Relaxed structures from a DFT study of these cases:
- the reaction C4H7O2* + H* → nPrCOOH at a full inhibitor layer of butanoic acid (bound by nPrCOOH + OH* → C4H7O2* + H2O; 5.0 per nm²) on amorphous HfO2 with 6.7 OH per nm²
- the reaction C4H7O2* + H* → C3H8 + CO2* at a full inhibitor layer of butanoic acid (bound by nPrCOOH + OH* → C4H7O2* + H2O; 5.0 per nm²) on amorphous HfO2 with 6.7 OH per nm²

They can include metastable forms and reference structures, such as a clean host or a free molecule. Learned potentials proposed many of the starting structures, and made any amorphous part.

A slab (C24H50Hf28O69), relaxed in r2SCAN+rVV10 with the first 49 atoms held:
171
Lattice="11.0452 0 0 -0.3012 10.8186 0 0 0 32.5" pbc="T T F"
H 3.936 6.808 6
O 4.147 7.473 6.655
H 0.503 1.544 7.021
H 2.618 3.776 7.005
O 1.034 0.885 7.479
O 1.971 3.436 7.627
H 6.892 8.544 7.691
O 1.544 9.102 7.869
O 9.528 8.735 8.066
Hf 3.057 7.979 8.209
H 4.377 10.627 8.22
O 2.018 6.307 8.3
O 4.565 9.685 8.312
O 6.901 8.257 8.61
Hf -0.088 9.996 8.559
O 10.165 4.413 8.75
Hf 2.333 1.742 8.914
O 4.261 1.958 8.916
Hf 1.026 4.792 8.981
H 6.879 6.044 8.958
O 9.872 0.572 9.287
O 6.962 5.309 9.578
O 7.571 2.533 9.751
Hf 8.725 8.243 9.782
O 1.72 0.124 9.932
Hf 5.617 9.168 10.042
O 1.548 3.061 10.13
Hf 8.717 4.309 10.109
O 3.958 7.954 10.117
Hf 5.618 2.347 10.356
O 9.403 6.454 10.389
O 10.53 9.066 10.431
O 5.564 0.263 10.567
Hf 8.797 1.012 10.78
O 7.66 9.826 10.836
O 0.983 5.385 10.872
O 5.046 4.194 10.951
O 6.887 7.56 10.973
O 9.74 2.813 11.216
Hf 6.206 5.764 11.69
O 1.466 8.172 11.661
Hf 0.733 10.249 11.7
Hf -0.152 6.857 11.828
Hf 0.517 3.438 11.92
O 7.726 4.499 11.956
O 4.279 2.079 12.061
O 6.846 1.814 12.203
Hf 3.387 7.977 12.179
O 5.192 9.052 12.168
O 10.002 0.184 12.214
O 1.033 1.507 12.368
O 4.171 6.123 12.376
O 10.272 5.027 12.558
O 2.815 10.175 12.57
Hf 5.199 0.314 12.692
O 9.371 8.116 12.74
Hf 4.037 3.949 12.791
Hf 7.342 8.693 12.788
O 2.078 4.065 13.242
O 6.771 6.844 13.479
Hf 7.502 3.148 13.561
O 5.786 4.297 13.612
O 6.647 10.433 13.624
O 0.417 9.922 13.682
O 0.394 6.86 13.867
Hf 10.742 1.05 13.959
O 8.832 1.703 14.205
O -0.079 3.124 14.176
O 2.92 8.142 14.271
Hf 10.265 5.128 14.528
O 4.303 0.297 14.612
Hf 10.072 8.616 14.682
Hf 2.204 10.056 14.685
O 8.329 4.689 14.772
O 6.478 1.911 14.892
O 7.918 8.695 14.882
O 3.809 3.063 14.96
O 1.531 1.196 15.146
H 5.849 4.664 15.137
Hf 1.804 3.232 15.155
Hf 7.926 0.195 15.321
O 9.61 10.526 15.328
Hf 7.485 6.614 15.395
O 9.524 6.809 15.502
Hf 1.707 6.918 15.482
O 0.846 5.003 15.718
H 5.184 8.167 15.733
O 3.396 5.918 15.781
O 0.792 8.694 15.78
Hf 4.879 1.687 15.935
O 6.118 5.025 16.043
O 5.691 7.582 16.311
O 5.786 10.602 16.553
O 2.796 9.945 16.803
O 8.195 1.667 16.945
Hf 4.703 5.92 17.154
O 2.006 3.2 17.305
O 7.644 9.869 17.42
O 6.161 2.398 17.531
O 7.914 6.648 17.533
C 6.419 10.04 17.541
C 7.43 2.417 17.602
O 3.715 1.072 17.671
O 1.405 6.903 17.655
C 2.769 10.8 17.726
H 0.241 9.769 17.808
H 8.435 4.221 17.905
H 0.543 0.69 17.961
O 3.881 4.169 18.014
C 2.778 3.573 18.22
C 8.066 3.405 18.539
O 3.451 7.028 18.533
C 0.428 10.581 18.514
C 7.329 6.622 18.644
C 2.182 6.98 18.631
H 4.626 9.577 18.588
H 9.938 2.364 18.671
O 6.145 6.204 18.809
C 5.687 9.693 18.798
C 1.909 10.536 18.927
H 7.29 3.825 19.183
H 6.047 8.728 19.155
H 2.157 9.546 19.319
C 9.219 2.826 19.351
H 9.496 10.512 19.362
H 5.914 0.915 19.489
H 10.357 4.648 19.541
C 2.387 3.313 19.646
H 8.273 8.214 19.6
H 2.43 0.457 19.7
H 1.634 2.522 19.654
C 10.533 10.495 19.706
H 9.098 6.699 19.788
C 8.102 7.151 19.822
C 5.929 10.761 19.872
H 8.842 2.027 19.996
H 1.88 4.22 19.998
C 1.565 7.006 20.008
H 0.911 7.883 20.048
H 7.308 0.009 20.061
H 0.877 6.156 20.063
H 4.094 2.129 20.17
C 9.901 3.896 20.191
H 10.682 9.571 20.274
H 10.979 0.513 20.397
H 4.271 3.83 20.533
C 3.561 3 20.564
H 10.684 3.472 20.824
H 9.186 4.405 20.844
H 4.11 10.401 20.995
H 3.204 6.124 21.076
H 6.431 7.376 21.146
H 3.205 7.866 21.093
C 2.548 6.995 21.166
C 7.446 6.971 21.179
C 5.189 10.444 21.164
H 7.329 5.903 21.389
H 5.499 9.479 21.573
H 5.678 0.387 21.923
H 2.404 1.899 22.037
C 3.098 2.744 21.991
H 8.345 8.717 22.095
H 9.266 7.233 22.333
C 8.253 7.643 22.281
H 2.58 3.617 22.398
C 1.828 6.982 22.508
H 3.938 2.519 22.649
H 1.181 6.105 22.598
H 1.197 7.867 22.624
H 2.533 6.963 23.34
H 7.789 7.511 23.26

A slab (C20H42Hf28O67), relaxed in r2SCAN+rVV10 with the first 49 atoms held:
157
Lattice="11.0452 0 0 -0.3012 10.8186 0 0 0 32.5" pbc="T T F"
H 3.936 6.808 6
O 4.147 7.473 6.655
H 0.503 1.544 7.021
H 2.618 3.776 7.005
O 1.034 0.885 7.479
O 1.971 3.436 7.627
H 6.892 8.544 7.691
O 1.544 9.102 7.869
O 9.528 8.735 8.066
Hf 3.057 7.979 8.209
H 4.377 10.627 8.22
O 2.018 6.307 8.3
O 4.565 9.685 8.312
O 6.901 8.257 8.61
Hf -0.088 9.996 8.559
O 10.165 4.413 8.75
Hf 2.333 1.742 8.914
O 4.261 1.958 8.916
Hf 1.026 4.792 8.981
H 6.879 6.044 8.958
O 9.872 0.572 9.287
O 6.962 5.309 9.578
O 7.571 2.533 9.751
Hf 8.725 8.243 9.782
O 1.72 0.124 9.932
Hf 5.617 9.168 10.042
O 1.548 3.061 10.13
Hf 8.717 4.309 10.109
O 3.958 7.954 10.117
Hf 5.618 2.347 10.356
O 9.403 6.454 10.389
O 10.53 9.066 10.431
O 5.564 0.263 10.567
Hf 8.797 1.012 10.78
O 7.66 9.826 10.836
O 0.983 5.385 10.872
O 5.046 4.194 10.951
O 6.887 7.56 10.973
O 9.74 2.813 11.216
Hf 6.206 5.764 11.69
O 1.466 8.172 11.661
Hf 0.733 10.249 11.7
Hf -0.152 6.857 11.828
Hf 0.517 3.438 11.92
O 7.726 4.499 11.956
O 4.279 2.079 12.061
O 6.846 1.814 12.203
Hf 3.387 7.977 12.179
O 5.192 9.052 12.168
O 10.016 0.186 12.219
O 1.05 1.508 12.37
O 4.169 6.138 12.364
O 10.284 5.033 12.565
O 2.826 10.171 12.601
Hf 5.164 0.302 12.652
Hf 4.028 3.968 12.783
O 9.385 8.116 12.758
Hf 7.349 8.697 12.793
O 2.049 4.126 13.227
O 6.802 6.858 13.459
Hf 7.438 3.193 13.594
O 5.776 4.327 13.577
O 6.607 10.464 13.59
O 0.44 9.919 13.689
O 0.396 6.86 13.897
Hf 10.775 1.054 13.967
O 8.83 1.697 14.2
O -0.062 3.124 14.194
O 2.982 8.097 14.273
Hf 10.255 5.147 14.541
O 4.357 0.316 14.639
O 8.342 4.675 14.716
Hf 10.081 8.596 14.707
Hf 2.223 10.052 14.694
O 3.794 2.99 14.756
O 7.928 8.795 14.876
O 1.587 1.203 15.141
Hf 1.819 3.297 15.126
Hf 7.96 0.169 15.215
O 6.604 2.007 15.206
H 4.804 7.674 15.184
O 9.651 10.536 15.328
Hf 7.401 6.521 15.405
O 9.464 6.803 15.526
Hf 1.771 6.874 15.467
O 3.327 5.6 15.666
O 0.793 4.998 15.784
O 0.839 8.68 15.776
Hf 4.823 1.769 15.884
O 5.405 7.385 15.89
O 6.473 5.073 16.454
O 3.038 9.626 16.71
O 5.986 10.737 16.763
Hf 4.778 5.749 16.977
O 2.21 3.128 17.289
O 7.661 7.385 17.439
O 8.292 0.439 17.451
O 3.859 0.801 17.545
O 4.402 3.437 17.506
O 1.707 6.965 17.616
C 7.108 0.138 17.731
C 3.165 10.411 17.671
C 3.226 3.212 18.009
H 0.782 9.308 18.382
C 7.029 7.206 18.507
O 3.322 5.83 18.649
C 2.167 6.344 18.606
O 5.836 6.778 18.597
H 1.17 0.212 18.669
C 2.721 9.968 19.033
C 6.632 0.022 19.146
C 1.182 10.059 19.067
H 5.673 0.545 19.208
H 3.04 8.937 19.206
H 6.085 9.783 19.311
C 3.08 2.995 19.486
H 2.717 1.967 19.587
H 0.743 5.268 19.702
H 8.19 8.512 19.705
H 2.258 3.629 19.827
C 1.279 6.22 19.817
H 8.657 6.842 19.773
H 0.517 6.999 19.756
C 7.779 7.499 19.787
H 3.162 10.61 19.799
H 5.14 2.592 19.935
H 7.847 1.585 19.96
H 8.563 0.002 20.084
C 7.616 0.539 20.182
H 4.657 4.251 20.212
C 4.327 3.214 20.322
C 0.634 9.883 20.476
H 10.588 9.867 20.469
H 0.98 8.949 20.926
H 2.8 5.49 21.144
C 2.02 6.253 21.147
H 6.581 6.305 21.101
C 6.995 7.316 21.075
H 6.131 7.987 21.076
H 0.952 10.698 21.132
H 2.543 7.21 21.243
C 7.069 0.409 21.596
H 6.144 0.978 21.713
C 4.07 2.891 21.788
H 6.545 10.187 21.84
H 3.781 1.844 21.917
H 3.258 3.502 22.192
H 7.783 0.778 22.334
H 0.57 5.087 22.259
C 1.078 6.053 22.325
H 0.308 6.828 22.349
H 8.689 6.845 22.342
C 7.864 7.561 22.3
H 8.303 8.562 22.281
H 4.955 3.07 22.4
H 7.294 7.465 23.226
H 1.613 6.086 23.275

A slab (C21H42Hf28O69), relaxed in r2SCAN+rVV10 with the first 49 atoms held:
160
Lattice="11.0452 0 0 -0.3012 10.8186 0 0 0 32.5" pbc="T T F"
H 3.936 6.808 6
O 4.147 7.473 6.655
H 0.503 1.544 7.021
H 2.618 3.776 7.005
O 1.034 0.885 7.479
O 1.971 3.436 7.627
H 6.892 8.544 7.691
O 1.544 9.102 7.869
O 9.528 8.735 8.066
Hf 3.057 7.979 8.209
H 4.377 10.627 8.22
O 2.018 6.307 8.3
O 4.565 9.685 8.312
O 6.901 8.257 8.61
Hf -0.088 9.996 8.559
O 10.165 4.413 8.75
Hf 2.333 1.742 8.914
O 4.261 1.958 8.916
Hf 1.026 4.792 8.981
H 6.879 6.044 8.958
O 9.872 0.572 9.287
O 6.962 5.309 9.578
O 7.571 2.533 9.751
Hf 8.725 8.243 9.782
O 1.72 0.124 9.932
Hf 5.617 9.168 10.042
O 1.548 3.061 10.13
Hf 8.717 4.309 10.109
O 3.958 7.954 10.117
Hf 5.618 2.347 10.356
O 9.403 6.454 10.389
O 10.53 9.066 10.431
O 5.564 0.263 10.567
Hf 8.797 1.012 10.78
O 7.66 9.826 10.836
O 0.983 5.385 10.872
O 5.046 4.194 10.951
O 6.887 7.56 10.973
O 9.74 2.813 11.216
Hf 6.206 5.764 11.69
O 1.466 8.172 11.661
Hf 0.733 10.249 11.7
Hf -0.152 6.857 11.828
Hf 0.517 3.438 11.92
O 7.726 4.499 11.956
O 4.279 2.079 12.061
O 6.846 1.814 12.203
Hf 3.387 7.977 12.179
O 5.192 9.052 12.168
O 10.015 0.185 12.218
O 1.049 1.507 12.369
O 4.168 6.137 12.363
O 10.29 5.034 12.571
O 2.829 10.175 12.601
Hf 5.159 0.3 12.652
Hf 4.029 3.967 12.784
O 9.384 8.116 12.758
Hf 7.348 8.697 12.792
O 2.051 4.119 13.226
O 6.791 6.863 13.46
Hf 7.441 3.194 13.589
O 5.776 4.32 13.578
O 6.607 10.463 13.591
O 0.443 9.919 13.687
O 0.398 6.863 13.898
Hf 10.773 1.054 13.965
O 8.829 1.697 14.203
O -0.064 3.123 14.194
O 2.988 8.105 14.274
Hf 10.258 5.145 14.549
O 4.363 0.329 14.644
O 8.334 4.701 14.677
Hf 10.087 8.594 14.707
Hf 2.224 10.057 14.697
O 3.796 2.992 14.767
O 7.928 8.789 14.88
O 1.584 1.2 15.139
Hf 1.816 3.289 15.125
Hf 7.962 0.162 15.215
O 6.627 2.021 15.237
H 4.827 7.677 15.22
O 9.652 10.533 15.321
Hf 7.41 6.527 15.4
O 9.472 6.803 15.531
Hf 1.778 6.877 15.467
O 3.344 5.621 15.663
O 0.812 5.001 15.774
O 0.845 8.685 15.773
Hf 4.836 1.775 15.895
O 5.426 7.38 15.924
O 6.494 5.055 16.438
O 3.023 9.662 16.721
O 5.981 10.714 16.743
Hf 4.789 5.718 16.981
O 2.178 3.124 17.288
O 9.127 3.674 17.316
O 8.298 0.319 17.46
O 4.365 3.467 17.497
O 7.693 7.325 17.47
O 3.876 0.825 17.564
O 1.692 6.969 17.616
C 7.105 0.027 17.724
C 3.159 10.442 17.685
C 8.12 3.323 17.771
C 3.195 3.222 18.005
O 7.153 2.94 18.293
H 0.769 9.33 18.387
C 7.081 7.077 18.536
O 3.333 5.862 18.64
C 2.173 6.367 18.607
O 5.879 6.674 18.619
H 1.151 0.235 18.668
C 2.704 10 19.043
C 1.165 10.085 19.071
C 6.322 10.635 19.124
H 5.692 0.382 19.226
H 3.025 8.97 19.218
H 6.024 9.58 19.198
C 3.06 3.002 19.482
H 2.634 1.999 19.585
H 0.762 5.302 19.728
H 8.783 6.678 19.701
H 2.286 3.685 19.843
C 1.308 6.251 19.834
H 0.549 7.035 19.787
C 7.856 7.252 19.823
H 3.14 10.644 19.811
H 5.102 2.481 19.87
H 8.182 8.297 19.869
H 7.869 1.254 20.102
H 8.248 10.468 20.057
C 7.616 0.197 20.209
H 4.723 4.157 20.185
C 4.337 3.139 20.29
C 0.615 9.913 20.479
H 10.569 9.906 20.472
H 0.954 8.977 20.93
H 6.811 5.801 21.004
H 2.855 5.515 21.128
C 2.075 6.278 21.15
C 7.125 6.845 21.09
H 0.94 10.726 21.134
H 2.6 7.235 21.238
H 6.2 7.423 21.178
C 6.751 10.749 21.597
H 6.504 9.693 21.728
H 6.137 0.505 21.763
C 4.105 2.807 21.758
H 3.754 1.778 21.879
H 3.349 3.462 22.2
H 5.021 2.916 22.341
H 0.641 5.112 22.283
C 1.158 6.073 22.347
H 8.892 6.413 22.269
C 7.994 7.033 22.326
H 7.764 0.206 22.378
H 0.394 6.853 22.397
H 8.32 8.072 22.426
H 7.46 6.762 23.239
H 1.715 6.091 23.284
